Relaxed surfaces of ZnBeGe2N4 (I-4)

Miller indices refer to the conventional cell with roughly a = 4.4 Å, c = 8.7 Å. A slab's termination, or an adsorbate's site, needn't be the most stable one. Unless it was free, the lattice is the bulk crystal's, which may come from another functional.

A (123) slab (7 Be, 14 Ge, 28 N and 7 Zn atoms), relaxed in r2SCAN with the first 19 atoms held:
56
Lattice="5.307 0 0 -1.7841 9.5655 0 0 0 24.9269" pbc="T T F"
Ge -0.045 1.971 10.699
N 0.059 8.354 10.887
Ge 2.608 0.486 11.102
N 2.507 6.831 11.317
Zn 3.478 8.567 11.505
N -0.043 5.507 11.809
Be 0.824 7.082 11.908
N 2.558 4.012 12.008
Ge 3.478 5.598 12.312
N 0.059 2.415 12.5
Ge 0.824 4.113 12.715
N 2.507 0.892 12.93
Zn 3.478 2.628 13.118
N 3.48 9.133 13.422
Be 0.824 1.144 13.521
N 0.773 7.638 13.621
Ge 1.693 9.224 13.925
N 3.582 6.041 14.113
Ge -0.96 7.74 14.328
N 3.583 4.165 6.984
N 0.833 2.768 7.164
Ge 1.918 4.04 7.643
Be 4.143 5.479 7.57
N 3.68 1.086 7.747
Ge 4.45 2.694 7.845
Zn 1.799 1.187 8.021
N -1.058 9.216 8.233
Be 2.613 9.294 8.418
N 1.722 7.797 8.495
N -0.986 6.366 8.822
Ge -0.018 7.987 9.017
N 1.831 4.781 9.299
Ge 2.543 6.52 9.475
N 4.29 3.215 9.71
Zn -0.056 4.926 9.919
N 1.743 1.887 10.181
Be 2.638 3.403 10.325
N 4.337 0.401 10.498
N 0.736 4.523 14.54
Zn 1.651 6.268 14.732
N 3.497 3.188 15.052
Be 4.387 4.755 15.103
N 0.798 1.7 15.242
Ge 1.713 3.282 15.551
N 3.569 0.088 15.753
Ge 4.375 1.789 16.038
Zn 1.669 0.273 16.231
N -1.083 8.152 16.161
Be 2.587 8.334 16.435
N 1.688 6.968 16.761
N -0.951 5.363 16.9
Ge 2.582 5.452 17.175
N 1.705 3.915 17.305
Ge -0.178 7.085 17.556
N 4.466 2.014 17.815
Zn -0.184 3.755 17.79

A (321) slab (9 Be, 18 Ge, 36 N and 9 Zn atoms), relaxed in r2SCAN with the first 28 atoms held:
72
Lattice="5.307 0 0 1.6935 12.9072 0 0 0 24.4658" pbc="T T F"
N 5.366 9.095 10.211
Zn 3.478 9.739 10.324
N 0.768 3.863 10.556
Be 4.392 4.503 10.623
N 3.48 11.69 10.757
Ge 1.693 12.174 10.922
N 4.342 6.27 10.966
Ge 2.608 6.937 11.22
N 5.411 1.057 11.406
Zn 3.523 1.701 11.519
N 2.507 8.733 11.751
Be 6.131 9.372 11.818
N 3.526 3.652 11.953
Ge 1.739 4.136 12.117
N 6.08 11.14 12.162
Ge 4.347 11.807 12.416
N 1.843 5.927 12.602
Zn 5.262 6.571 12.715
N 2.552 0.695 12.947
Be 0.869 1.334 13.013
N 5.264 8.521 13.148
Ge 3.478 9.005 13.312
N 0.819 3.102 13.357
Ge 4.392 3.769 13.611
N 3.582 10.796 13.797
Zn 1.693 11.44 13.91
N 4.291 5.564 14.142
Be 2.608 6.204 14.209
N 2.402 2.365 7.001
N 5.319 9.861 7.178
Be 0.934 2.95 7.338
N 0.721 4.568 7.278
Ge 3.731 10.505 7.563
Ge 4.542 5.259 7.874
N 3.535 12.226 7.887
Zn 0.109 0.031 8.023
N 4.238 7.021 8.175
N 5.258 1.943 8.355
Ge 3.454 2.438 8.453
Be 2.766 7.703 8.509
N 2.565 9.373 8.487
Ge 6.146 10.071 8.768
Zn 1.713 4.897 9.012
N 3.57 4.222 9.062
N 6.039 11.887 9.343
Be 4.35 12.55 9.389
N 1.738 6.833 9.555
Ge 5.256 7.332 9.7
N 2.59 1.393 9.761
Ge 0.861 2.071 10.028
N 5.272 0.463 14.349
Ge 3.504 0.984 14.506
N 2.571 7.979 14.59
Ge 6.132 8.584 14.828
N 3.603 2.763 14.981
Zn 1.714 3.381 15.193
N 6.02 10.398 15.401
Be 4.326 11.052 15.392
N 1.753 5.366 15.515
Ge 5.264 5.84 15.741
N 4.182 12.881 15.748
Ge 0.777 0.74 16.062
N 5.337 7.608 16.149
Be 4.618 3.197 16.341
Zn 3.643 8.457 16.25
N 0.69 2.428 16.586
Ge 1.936 10.86 16.697
N 3.582 10.289 16.753
N 4.319 4.739 16.867
Ge 2.598 5.25 17.235
Zn 5.162 12.682 17.321
N 1.707 12.502 17.408
